Relaxed structures from a DFT study of Mn on Ga's site at the coherent twin boundary on (111) in GaP (F-43m)

They can include metastable forms and reference structures, such as a clean host or a free molecule. Learned potentials proposed many of the starting structures, and made any amorphous part.

A guest at one site (Ga143MnP144, charge -1, net moment 5 μB), relaxed in r2SCAN:
288
Lattice="11.5654 -6.6773 0 0 13.3546 0 0 0 37.8036" pbc="T T T"
Ga 0.001 0 0
Ga 3.854 0 0
Ga 1.928 3.338 0
P 5.778 -3.337 2.346
P 9.628 -3.333 2.33
P 7.706 0.003 2.346
P 5.793 3.344 2.33
P 9.642 3.341 2.346
P -0.001 6.672 2.347
P 3.856 6.672 2.347
P 7.714 6.68 2.346
P 1.928 10.004 2.33
P 0.006 0.003 2.352
P 3.849 0.003 2.352
P 1.928 3.332 2.352
Ga 7.708 -4.446 3.135
Ga 11.548 -4.441 3.149
Ga 5.775 -1.109 3.14
Ga 9.632 -1.114 3.135
Ga 3.873 2.236 3.149
Ga 7.713 2.231 3.135
Ga 1.928 5.556 3.14
Ga 5.788 5.564 3.135
Ga 9.646 5.569 3.14
Ga 0.003 8.898 3.135
Ga 3.852 8.898 3.135
Ga 1.928 12.222 3.149
P 11.536 -4.435 5.479
P 5.773 -1.107 5.497
P 9.626 -1.103 5.493
P 3.885 2.243 5.479
P 7.725 2.231 5.493
P 11.563 2.211 5.493
P 1.928 5.553 5.498
P 5.795 5.574 5.493
P 9.648 5.57 5.497
P 3.858 8.888 5.493
P 7.696 8.908 5.493
P 1.928 12.208 5.479
Ga 9.64 -5.542 6.262
Ga 7.7 -2.22 6.271
Ga 11.547 -2.239 6.262
Mn 1.928 1.113 6.276
Ga 5.781 1.135 6.262
Ga 9.638 1.113 6.272
Ga 3.873 4.438 6.262
Ga 7.721 4.457 6.271
Ga 1.928 7.778 6.271
Ga 5.783 7.79 6.272
Ga 0.02 11.12 6.262
Ga 3.835 11.12 6.262
P 9.644 -5.566 8.633
P 3.853 -2.219 8.633
P 7.709 -2.225 8.637
P 5.776 1.111 8.633
P 9.638 1.113 8.637
P 0.004 4.446 8.633
P 3.851 4.446 8.633
P 7.711 4.452 8.637
P 1.927 7.789 8.637
P 5.783 7.79 8.637
P 0.002 11.135 8.633
P 1.928 1.113 8.674
Ga 5.775 -3.335 9.419
Ga 9.641 -3.341 9.42
Ga 0.018 0.011 9.439
Ga 3.837 0.01 9.439
Ga 7.704 0.004 9.419
Ga 1.928 3.318 9.439
Ga 5.779 3.337 9.42
Ga 9.645 3.342 9.419
Ga 0 6.669 9.419
Ga 3.856 6.669 9.419
Ga 7.717 6.682 9.419
Ga 1.928 10.02 9.42
P 5.782 -3.339 11.802
P 9.639 -3.34 11.803
P 3.862 -0.005 11.819
P 7.71 0 11.802
P 1.927 3.347 11.819
P 5.781 3.338 11.803
P 9.638 3.338 11.802
P -0.001 6.677 11.802
P 3.855 6.677 11.802
P 7.71 6.677 11.802
P 11.558 6.673 11.819
P 1.927 10.017 11.803
Ga 7.711 -2.227 12.585
Ga 11.564 -2.224 12.593
Ga 1.927 1.113 12.585
Ga 5.785 1.112 12.593
Ga 9.637 1.113 12.585
Ga 11.564 4.449 12.593
Ga 3.856 4.453 12.593
Ga 7.709 4.451 12.585
Ga 1.927 7.791 12.585
Ga 5.782 7.79 12.585
Ga 9.635 7.79 12.593
Ga 3.856 11.127 12.593
P 9.635 -5.563 14.958
P 7.709 -2.226 14.952
P 11.563 -2.225 14.958
P 1.928 1.113 14.953
P 5.785 1.114 14.958
P 9.638 1.113 14.952
P 3.858 4.452 14.958
P 7.711 4.452 14.952
P 1.927 7.789 14.952
P 5.783 7.79 14.952
P 0 11.126 14.958
P 3.855 11.126 14.958
Ga 7.708 -4.451 15.738
Ga 1.927 -1.113 15.737
Ga 5.782 -1.113 15.736
Ga 9.636 -1.112 15.738
Ga 0 2.225 15.737
Ga 3.854 2.225 15.737
Ga 7.712 2.227 15.738
Ga 1.927 5.564 15.736
Ga 5.785 5.565 15.738
Ga 9.638 5.564 15.736
Ga 0 8.901 15.738
Ga 3.855 8.901 15.738
P 7.709 -4.451 18.103
P 1.927 -1.114 18.102
P 5.783 -1.113 18.102
P 9.637 -1.113 18.103
P 0 2.226 18.102
P 3.855 2.226 18.102
P 7.711 2.226 18.103
P 1.928 5.564 18.102
P 5.784 5.565 18.103
P 9.638 5.564 18.102
P 0 8.901 18.103
P 3.855 8.901 18.103
Ga 5.782 -3.339 18.887
Ga 9.637 -3.339 18.886
Ga 0 0 18.886
Ga 3.855 0 18.886
Ga 7.709 0 18.887
Ga 1.927 3.338 18.886
Ga 5.783 3.338 18.886
Ga 9.638 3.338 18.887
Ga 0 6.676 18.887
Ga 3.855 6.676 18.887
Ga 7.711 6.677 18.887
Ga 1.927 10.015 18.886
P 9.638 -3.339 21.25
P 0 0 21.25
P 3.855 0 21.25
P 1.928 3.338 21.25
P 5.783 3.338 21.25
P 1.927 10.015 21.25
P 5.782 -3.339 21.25
P 7.71 0 21.25
P 9.638 3.338 21.25
P 0 6.677 21.25
P 3.855 6.677 21.25
P 7.71 6.677 21.25
Ga 9.638 -5.565 22.036
Ga 3.855 -2.226 22.036
Ga 7.71 -2.226 22.036
Ga 1.927 1.112 22.036
Ga 5.782 1.113 22.036
Ga 9.638 1.112 22.036
Ga 0 4.451 22.036
Ga 3.855 4.451 22.036
Ga 7.71 4.451 22.036
Ga 1.927 7.79 22.036
Ga 5.783 7.79 22.036
Ga 0 11.128 22.036
P 9.638 -5.565 24.397
P 3.855 -2.226 24.397
P 7.71 -2.226 24.397
P 1.928 1.112 24.397
P 5.783 1.113 24.397
P 9.638 1.112 24.397
P 0 4.451 24.397
P 3.855 4.451 24.397
P 7.71 4.451 24.397
P 1.928 7.79 24.397
P 5.783 7.79 24.397
P 0 11.128 24.397
Ga 7.71 -4.452 25.185
Ga 1.927 -1.113 25.184
Ga 5.782 -1.113 25.185
Ga 9.638 -1.113 25.185
Ga 0 2.225 25.184
Ga 3.855 2.225 25.184
Ga 7.71 2.225 25.185
Ga 1.927 5.564 25.185
Ga 5.783 5.564 25.185
Ga 9.638 5.564 25.185
Ga 0 8.903 25.185
Ga 3.855 8.903 25.185
P 7.71 -4.452 27.543
P 1.928 -1.113 27.542
P 5.783 -1.113 27.543
P 9.638 -1.113 27.543
P 0 2.225 27.542
P 3.855 2.225 27.542
P 7.71 2.225 27.543
P 1.928 5.564 27.543
P 5.783 5.564 27.543
P 9.638 5.564 27.543
P 0 8.903 27.543
P 3.855 8.903 27.543
Ga 5.783 -3.339 28.337
Ga 9.638 -3.339 28.338
Ga 0 0 28.337
Ga 3.855 0 28.337
Ga 7.71 0 28.337
Ga 1.927 3.338 28.337
Ga 5.783 3.338 28.338
Ga 9.638 3.338 28.337
Ga 0 6.677 28.337
Ga 3.855 6.677 28.337
Ga 7.71 6.677 28.337
Ga 1.927 10.016 28.338
P 5.783 -3.339 30.707
P 9.638 -3.339 30.708
P 0.001 0 30.706
P 3.855 0 30.706
P 7.71 0 30.707
P 1.928 3.338 30.706
P 5.783 3.338 30.708
P 9.638 3.338 30.707
P 0 6.677 30.707
P 3.855 6.677 30.707
P 7.71 6.677 30.707
P 1.928 10.016 30.708
Ga 7.71 -4.452 31.501
Ga 1.928 -1.113 31.501
Ga 5.782 -1.113 31.499
Ga 9.638 -1.113 31.501
Ga 0 2.225 31.501
Ga 3.855 2.225 31.501
Ga 7.711 2.225 31.501
Ga 1.928 5.563 31.499
Ga 5.783 5.564 31.501
Ga 9.639 5.565 31.499
Ga 0 8.903 31.501
Ga 3.856 8.903 31.501
P 7.71 -4.452 33.855
P 1.928 -1.113 33.855
P 5.781 -1.112 33.852
P 9.638 -1.113 33.855
P 0.001 2.225 33.855
P 3.855 2.225 33.855
P 7.71 2.226 33.855
P 1.928 5.562 33.852
P 5.783 5.564 33.855
P 9.64 5.565 33.852
P 0 8.903 33.855
P 3.855 8.903 33.855
Ga 9.638 -5.565 34.647
Ga 3.855 -2.226 34.647
Ga 7.707 -2.224 34.643
Ga 5.782 1.113 34.647
Ga 9.638 1.113 34.648
Ga 0 4.451 34.647
Ga 3.855 4.451 34.647
Ga 7.714 4.453 34.643
Ga 1.928 7.786 34.643
Ga 5.783 7.79 34.648
Ga 0 11.129 34.647
Ga 1.928 1.113 34.651
P 9.64 -5.564 37.001
P 3.853 -2.225 37.001
P 7.704 -2.222 36.996
P 1.928 1.113 37.005
P 5.781 1.114 37.001
P 9.638 1.113 37.004
P 0 4.449 37.001
P 3.855 4.449 37.001
P 7.716 4.455 36.996
P 1.928 7.783 36.996
P 5.783 7.79 37.004
P 0.002 11.13 37.001
Ga 5.78 -3.338 37.795
Ga 9.63 -3.334 37.786
Ga 7.708 0.002 37.795
Ga 5.79 3.343 37.786
Ga 9.641 3.34 37.795
Ga 0 6.674 37.795
Ga 3.856 6.674 37.795
Ga 7.713 6.679 37.795
Ga 1.928 10.007 37.786

A guest at one site (Ga143MnP144, charge -1, net moment 5 μB), relaxed in r2SCAN:
288
Lattice="11.5654 -6.6773 0 0 13.3546 0 0 0 37.8036" pbc="T T T"
P 5.782 -3.338 2.346
P 9.639 -3.339 2.346
P 0 0 2.347
P 3.855 0 2.347
P 7.71 0 2.347
P 1.928 3.338 2.347
P 5.782 3.338 2.347
P 9.637 3.338 2.346
P 0 6.676 2.346
P 3.855 6.677 2.347
P 7.71 6.676 2.346
P 1.928 10.016 2.346
Ga 7.71 -4.452 3.134
Ga 1.928 -1.113 3.139
Ga 5.783 -1.113 3.139
Ga 9.638 -1.113 3.137
Ga 0 2.226 3.139
Ga 3.855 2.226 3.139
Ga 7.71 2.226 3.139
Ga 1.928 5.564 3.139
Ga 5.783 5.564 3.139
Ga 9.638 5.564 3.137
Ga 0 8.903 3.134
Ga 3.855 8.903 3.137
P 7.71 -4.452 5.489
P 1.928 -1.113 5.495
P 5.783 -1.113 5.495
P 9.638 -1.113 5.493
P 0 2.225 5.494
P 3.855 2.226 5.495
P 7.71 2.225 5.495
P 1.928 5.564 5.495
P 5.782 5.564 5.495
P 9.637 5.564 5.493
P 0 8.903 5.489
P 3.855 8.904 5.493
Ga 9.636 -5.564 6.283
Ga 3.855 -2.225 6.287
Ga 7.711 -2.228 6.283
Ga 1.928 1.113 6.29
Ga 5.782 1.113 6.29
Ga 9.639 1.113 6.283
Ga 0.001 4.451 6.287
Ga 3.855 4.451 6.29
Ga 7.71 4.451 6.287
Ga 1.926 7.791 6.283
Ga 5.784 7.791 6.283
Ga 0 11.127 6.283
P 3.855 -2.224 8.64
P 7.712 -2.229 8.635
P 1.927 1.112 8.642
P 5.784 1.112 8.642
P 9.641 1.113 8.635
P 11.564 4.448 8.635
P 0.002 4.45 8.64
P 3.855 4.452 8.642
P 7.709 4.45 8.64
P 1.926 7.793 8.635
P 5.785 7.793 8.635
P 9.634 7.79 8.635
Ga 5.783 -3.337 9.438
Ga 9.639 -3.34 9.438
Ga 3.855 0 9.447
Ga 7.717 -0.004 9.43
Ga 1.928 3.338 9.447
Ga 5.782 3.338 9.447
Ga 9.636 3.337 9.438
Ga 0.002 6.676 9.438
Ga 3.855 6.684 9.43
Ga 7.709 6.676 9.438
Ga 11.559 6.674 9.429
Ga 1.927 10.018 9.438
P 5.784 -3.334 11.805
P 9.642 -3.342 11.805
P 3.855 0.007 11.81
P 7.72 -0.006 11.789
P 1.934 3.335 11.81
P 5.776 3.335 11.81
P 9.634 3.335 11.804
P 0.005 6.675 11.805
P 3.855 6.689 11.789
P 7.705 6.675 11.804
P 11.555 6.671 11.789
P 1.926 10.021 11.805
Ga 3.855 -2.217 12.6
Ga 7.716 -2.226 12.596
Ga 1.91 1.102 12.61
Ga 5.8 1.102 12.61
Ga 9.64 1.107 12.596
Ga 0.007 4.447 12.6
Ga 7.702 4.447 12.6
Ga 3.855 4.471 12.61
Ga 11.559 4.451 12.596
Ga 1.931 7.795 12.596
Ga 5.779 7.795 12.596
Ga 9.635 7.784 12.596
P 1.899 1.096 14.94
P 5.811 1.096 14.94
P 3.855 4.484 14.94
P 3.855 -2.215 14.956
P 7.722 -2.236 14.952
P 9.652 1.107 14.952
P 0.01 4.446 14.956
P 7.7 4.445 14.956
P 11.553 4.442 14.952
P 1.925 7.805 14.952
P 5.785 7.805 14.952
P 9.623 7.785 14.952
Ga 7.71 -4.452 15.732
Ga 1.91 -1.1 15.72
Ga 5.8 -1.1 15.721
Ga 9.648 -1.119 15.73
Ga 0.002 2.203 15.72
Mn 3.855 2.225 15.741
Ga 7.708 2.204 15.72
Ga 1.948 5.573 15.72
Ga 5.762 5.573 15.721
Ga 9.627 5.558 15.73
Ga 0 8.903 15.732
Ga 3.855 8.915 15.73
P 7.71 -4.452 18.098
P 1.932 -1.109 18.093
P 5.778 -1.109 18.093
P 9.639 -1.114 18.096
P 0.006 2.228 18.093
P 3.855 2.225 18.14
P 7.704 2.228 18.093
P 1.929 5.558 18.093
P 5.781 5.558 18.093
P 9.637 5.564 18.096
P 0 8.903 18.098
P 3.855 8.904 18.096
Ga 5.782 -3.331 18.875
Ga 9.644 -3.343 18.875
Ga 0.004 0.002 18.873
Ga 3.855 0.019 18.894
Ga 7.706 0.002 18.873
Ga 1.944 3.328 18.894
Ga 5.766 3.329 18.894
Ga 9.631 3.335 18.875
Ga 0.006 6.673 18.875
Ga 3.855 6.673 18.873
Ga 7.704 6.673 18.875
Ga 1.928 10.023 18.875
P 9.637 -3.337 21.245
P 0.001 0.001 21.243
P 7.709 0.001 21.243
P 11.564 -0.001 21.245
P 9.638 3.34 21.245
P 3.855 6.676 21.243
P 7.712 6.677 21.245
P 1.929 10.015 21.245
P 5.782 10.015 21.245
P 3.855 -0.012 21.262
P 1.918 3.344 21.262
P 5.793 3.344 21.262
Ga 9.639 -5.564 22.025
Ga 7.709 -2.225 22.025
Ga 11.561 -2.224 22.038
Ga 1.929 1.114 22.03
Ga 5.781 1.114 22.03
Ga 9.636 1.113 22.025
Ga 3.855 4.449 22.03
Ga 7.714 4.454 22.038
Ga 1.927 7.788 22.025
Ga 5.783 7.788 22.025
Ga 0.001 11.129 22.025
Ga 3.855 11.124 22.038
P 9.638 -5.564 24.394
P 7.71 -2.226 24.394
P 11.561 -2.223 24.402
P 1.927 1.112 24.397
P 5.784 1.112 24.397
P 9.637 1.113 24.394
P 3.855 4.452 24.397
P 7.715 4.454 24.403
P 1.927 7.789 24.394
P 5.783 7.789 24.394
P 0.001 11.129 24.394
P 3.855 11.124 24.402
Ga 7.71 -4.452 25.176
Ga 1.928 -1.114 25.179
Ga 5.782 -1.114 25.179
Ga 9.634 -1.111 25.181
Ga -0.001 2.226 25.179
Ga 3.855 2.226 25.178
Ga 7.711 2.226 25.179
Ga 1.927 5.564 25.179
Ga 5.783 5.564 25.179
Ga 9.641 5.566 25.181
Ga 0 8.903 25.176
Ga 3.855 8.899 25.181
P 7.71 -4.452 27.541
P 1.927 -1.114 27.543
P 5.783 -1.114 27.543
P 9.636 -1.112 27.545
P -0.001 2.226 27.543
P 3.855 2.226 27.543
P 7.711 2.226 27.543
P 1.927 5.565 27.543
P 5.783 5.565 27.543
P 9.64 5.565 27.545
P 0 8.903 27.541
P 3.855 8.901 27.545
Ga 5.783 -3.34 28.333
Ga 9.637 -3.339 28.333
Ga 0.001 0 28.335
Ga 3.855 0 28.332
Ga 7.709 0 28.335
Ga 1.927 3.338 28.332
Ga 5.783 3.338 28.332
Ga 9.638 3.339 28.333
Ga -0.001 6.677 28.333
Ga 3.855 6.676 28.335
Ga 7.711 6.677 28.333
Ga 1.927 10.015 28.333
P 5.783 -3.339 30.709
P 9.638 -3.339 30.709
P 0 0 30.71
P 3.855 0 30.708
P 7.71 0 30.71
P 1.928 3.339 30.708
P 5.783 3.339 30.708
P 9.638 3.339 30.709
P 0 6.677 30.709
P 3.855 6.677 30.71
P 7.71 6.677 30.709
P 1.928 10.016 30.709
Ga 7.711 -4.452 31.497
Ga 1.928 -1.113 31.497
Ga 5.783 -1.113 31.497
Ga 9.638 -1.113 31.497
Ga 0 2.226 31.497
Ga 3.855 2.226 31.497
Ga 7.711 2.226 31.497
Ga 1.928 5.564 31.497
Ga 5.783 5.564 31.497
Ga 9.638 5.564 31.497
Ga 0 8.903 31.497
Ga 3.855 8.903 31.497
P 7.71 -4.452 33.857
P 1.928 -1.113 33.857
P 5.783 -1.113 33.857
P 9.638 -1.113 33.856
P 0 2.226 33.857
P 3.855 2.226 33.856
P 7.71 2.226 33.857
P 1.927 5.564 33.857
P 5.783 5.564 33.857
P 9.638 5.564 33.856
P 0 8.903 33.857
P 3.855 8.903 33.856
Ga 9.638 -5.565 34.644
Ga 3.855 -2.226 34.644
Ga 7.71 -2.226 34.644
Ga 1.928 1.113 34.644
Ga 5.783 1.113 34.644
Ga 9.638 1.113 34.644
Ga 0 4.451 34.644
Ga 3.855 4.451 34.644
Ga 7.71 4.451 34.644
Ga 1.928 7.79 34.644
Ga 5.783 7.79 34.644
Ga 0 11.129 34.644
P 9.638 -5.565 37.003
P 3.855 -2.226 37.003
P 7.71 -2.226 37.003
P 1.928 1.113 37.004
P 5.783 1.113 37.004
P 9.638 1.113 37.003
P 0 4.451 37.003
P 3.855 4.451 37.004
P 7.71 4.451 37.003
P 1.928 7.79 37.003
P 5.783 7.79 37.003
P 0 11.129 37.003
Ga 5.783 -3.338 37.792
Ga 9.638 -3.339 37.792
Ga 0 0 37.793
Ga 3.855 0 37.793
Ga 7.71 0 37.793
Ga 1.928 3.338 37.793
Ga 5.783 3.338 37.793
Ga 9.638 3.339 37.792
Ga 0 6.677 37.792
Ga 3.855 6.677 37.793
Ga 7.71 6.677 37.792
Ga 1.928 10.016 37.792

A guest at one site (Ga143MnP144, charge -1, net moment 5 μB), relaxed in r2SCAN:
288
Lattice="11.5654 -6.6773 0 0 13.3546 0 0 0 37.8036" pbc="T T T"
P 5.782 -3.338 2.342
P 9.643 -3.343 2.339
P 3.849 -0.002 2.339
P 7.711 0 2.344
P 1.923 3.334 2.339
P 5.784 3.339 2.342
P 9.64 3.345 2.339
P 0 6.677 2.342
P 3.855 6.678 2.344
P 7.717 6.676 2.339
P 1.926 10.023 2.339
P 0 0 2.385
Ga 7.714 -4.453 3.119
Ga 1.911 -1.103 3.139
Ga 5.776 -1.109 3.121
Ga 9.639 -1.12 3.121
Ga 0 2.206 3.139
Ga 3.852 2.224 3.119
Ga 7.717 2.23 3.121
Ga 1.928 5.557 3.121
Ga 5.79 5.568 3.121
Ga 9.656 5.575 3.139
Ga 0 8.908 3.119
Ga 3.849 8.908 3.121
P 7.712 -4.452 5.489
P 1.937 -1.118 5.507
P 5.783 -1.114 5.491
P 9.639 -1.112 5.49
P 0 2.237 5.507
P 3.854 2.225 5.489
P 7.709 2.226 5.491
P 1.927 5.566 5.49
P 5.783 5.563 5.49
P 9.628 5.559 5.507
P 0 8.905 5.489
P 3.857 8.904 5.491
Ga 9.64 -5.565 6.275
Ga 3.86 -2.228 6.283
Ga 7.712 -2.226 6.271
Ga 1.926 1.112 6.275
Ga 5.782 1.112 6.271
Ga 9.638 1.115 6.271
Ga 7.707 4.449 6.283
Ga 0 4.457 6.283
Ga 3.854 4.451 6.271
Ga 1.928 7.792 6.271
Ga 5.784 7.79 6.271
Ga 0 11.131 6.275
P 9.637 -5.564 8.642
P 3.86 -2.228 8.646
P 7.711 -2.226 8.638
P 1.929 1.114 8.642
P 5.782 1.113 8.638
P 9.638 1.114 8.638
P 7.706 4.449 8.646
P 0 4.457 8.646
P 3.855 4.452 8.638
P 1.928 7.791 8.638
P 5.783 7.79 8.638
P 0 11.128 8.642
Ga 5.786 -3.34 9.431
Ga 9.638 -3.338 9.429
Ga 0 0 9.428
Ga 3.856 0 9.429
Ga 7.711 0 9.427
Ga 1.928 3.34 9.429
Ga 5.78 3.337 9.431
Ga 9.638 3.339 9.429
Ga 0 6.681 9.431
Ga 3.856 6.678 9.427
Ga 7.71 6.677 9.429
Ga 1.929 10.016 9.429
P 5.784 -3.339 11.808
P 9.638 -3.338 11.807
P 0 0 11.806
P 3.856 0 11.807
P 7.71 0 11.805
P 1.928 3.339 11.807
P 5.781 3.338 11.808
P 9.638 3.339 11.807
P 0 6.679 11.808
P 3.855 6.677 11.805
P 7.71 6.677 11.807
P 1.928 10.016 11.807
Ga 9.638 -5.564 12.593
Ga 3.856 -2.226 12.593
Ga 7.711 -2.225 12.594
Ga 1.928 1.113 12.593
Ga 5.783 1.112 12.594
Ga 9.637 1.113 12.594
Ga 0 4.452 12.593
Ga 3.854 4.452 12.594
Ga 7.71 4.451 12.593
Ga 1.928 7.791 12.594
Ga 5.783 7.789 12.594
Ga 0 11.129 12.593
P 9.638 -5.564 14.955
P 3.856 -2.226 14.955
P 7.711 -2.225 14.955
P 1.928 1.113 14.955
P 5.783 1.113 14.955
P 9.638 1.113 14.955
P 0 4.452 14.955
P 3.855 4.452 14.955
P 7.71 4.452 14.955
P 1.928 7.79 14.955
P 5.783 7.79 14.955
P 0 11.129 14.955
Ga 7.71 -4.451 15.74
Ga 1.928 -1.113 15.74
Ga 5.783 -1.113 15.741
Ga 9.638 -1.113 15.741
Ga 0 2.226 15.74
Ga 3.855 2.226 15.74
Ga 7.71 2.226 15.741
Ga 1.928 5.565 15.741
Ga 5.783 5.564 15.741
Ga 9.638 5.564 15.74
Ga 0 8.903 15.74
Ga 3.855 8.903 15.741
P 7.71 -4.451 18.102
P 1.928 -1.113 18.102
P 5.783 -1.113 18.102
P 9.638 -1.113 18.102
P 0 2.226 18.102
P 3.855 2.226 18.102
P 7.711 2.226 18.102
P 1.928 5.565 18.102
P 5.783 5.565 18.102
P 9.638 5.565 18.102
P 0 8.903 18.102
P 3.855 8.903 18.102
Ga 5.783 -3.339 18.89
Ga 9.638 -3.339 18.89
Ga 0 0 18.89
Ga 3.855 0 18.89
Ga 7.71 0 18.89
Ga 1.928 3.339 18.89
Ga 5.783 3.339 18.89
Ga 9.638 3.339 18.89
Ga 0 6.677 18.89
Ga 3.855 6.677 18.89
Ga 7.71 6.677 18.89
Ga 1.928 10.016 18.89
P 5.783 -3.338 21.249
P 9.638 -3.339 21.249
P 0 0 21.249
P 3.855 0 21.249
P 7.71 0 21.249
P 1.928 3.339 21.249
P 5.783 3.339 21.249
P 9.638 3.339 21.249
P 0 6.677 21.249
P 3.855 6.677 21.249
P 7.711 6.678 21.249
P 1.928 10.016 21.249
Ga 9.638 -5.564 22.039
Ga 3.855 -2.226 22.039
Ga 7.71 -2.226 22.038
Ga 1.928 1.113 22.039
Ga 5.783 1.113 22.038
Ga 9.638 1.113 22.038
Ga 0 4.451 22.039
Ga 3.855 4.451 22.038
Ga 7.711 4.452 22.039
Ga 1.927 7.79 22.038
Ga 5.783 7.79 22.038
Ga 0 11.129 22.039
P 9.638 -5.564 24.396
P 3.855 -2.225 24.396
P 7.71 -2.226 24.395
P 1.928 1.113 24.396
P 5.783 1.114 24.395
P 9.639 1.113 24.395
P 0 4.451 24.396
P 3.856 4.451 24.395
P 7.711 4.452 24.396
P 1.927 7.79 24.395
P 5.783 7.791 24.395
P 0 11.129 24.396
Ga 7.71 -4.451 25.187
Ga 1.927 -1.113 25.187
Ga 5.783 -1.112 25.186
Ga 9.637 -1.113 25.186
Ga 0 2.225 25.187
Ga 3.855 2.226 25.187
Ga 7.711 2.226 25.186
Ga 1.928 5.564 25.186
Ga 5.783 5.565 25.186
Ga 9.638 5.565 25.187
Ga 0 8.903 25.187
Ga 3.855 8.903 25.186
P 7.71 -4.451 27.542
P 1.927 -1.112 27.542
P 5.783 -1.111 27.54
P 9.637 -1.114 27.54
P 0 2.225 27.542
P 3.856 2.226 27.542
P 7.712 2.225 27.54
P 1.929 5.564 27.54
P 5.783 5.566 27.54
P 9.639 5.565 27.542
P 0 8.902 27.542
P 3.854 8.903 27.54
Ga 5.78 -3.337 28.336
Ga 9.638 -3.339 28.34
Ga 0 0 28.343
Ga 3.855 0 28.34
Ga 7.71 0 28.34
Ga 1.927 3.338 28.34
Ga 5.786 3.34 28.336
Ga 9.638 3.339 28.34
Ga 0 6.674 28.336
Ga 3.855 6.677 28.34
Ga 7.711 6.677 28.34
Ga 1.928 10.016 28.34
P 5.777 -3.335 30.701
P 9.638 -3.341 30.706
P 0 0 30.709
P 3.854 0.001 30.706
P 7.711 0 30.707
P 1.928 3.337 30.706
P 5.789 3.342 30.701
P 9.64 3.34 30.706
P 0 6.67 30.701
P 3.856 6.678 30.707
P 7.712 6.679 30.706
P 1.926 10.017 30.706
Ga 7.703 -4.447 31.493
Ga 1.927 -1.112 31.51
Ga 5.781 -1.11 31.501
Ga 9.638 -1.116 31.501
Ga 0.001 2.225 31.51
Ga 3.863 2.23 31.493
Ga 7.714 2.227 31.501
Ga 1.929 5.561 31.501
Ga 5.786 5.567 31.501
Ga 9.639 5.565 31.51
Ga 0.001 8.895 31.493
Ga 3.853 8.905 31.501
P 7.701 -4.446 33.839
P 3.865 2.232 33.839
P 0 8.892 33.839
P 1.922 -1.109 33.86
P 5.779 -1.11 33.855
P 9.638 -1.118 33.855
P 0 2.219 33.86
P 7.715 2.228 33.855
P 1.928 5.56 33.855
P 5.787 5.568 33.855
P 9.644 5.568 33.86
P 3.851 8.905 33.855
Ga 3.848 -2.221 34.648
Ga 7.705 -2.226 34.643
Ga 5.786 1.118 34.643
Ga 9.641 1.109 34.643
Ga 0 4.443 34.648
Ga 3.861 4.451 34.643
Ga 7.718 4.456 34.648
Ga 1.925 7.786 34.643
Ga 5.781 7.796 34.643
Ga 9.621 -5.554 34.658
Ga 1.945 1.123 34.658
Ga 0 11.109 34.658
P 9.609 -5.548 36.988
P 3.846 -2.22 37.005
P 7.699 -2.216 37.001
P 1.957 1.13 36.988
P 5.797 1.119 37.001
P 9.635 1.098 37.001
P 0 4.44 37.005
P 3.867 4.462 37.001
P 7.721 4.457 37.005
P 1.93 7.775 37.001
P 5.769 7.796 37.001
P 0 11.096 36.988
Ga 9.621 -3.351 37.77
Ga 5.773 -3.332 37.779
Mn 0 0.001 37.789
Ga 3.853 0.022 37.77
Ga 7.711 0 37.782
Ga 1.946 3.326 37.77
Ga 5.793 3.345 37.779
Ga 9.658 3.33 37.77
Ga 0 6.666 37.779
Ga 3.855 6.678 37.782
Ga 7.713 6.699 37.77
Ga 1.908 10.008 37.77
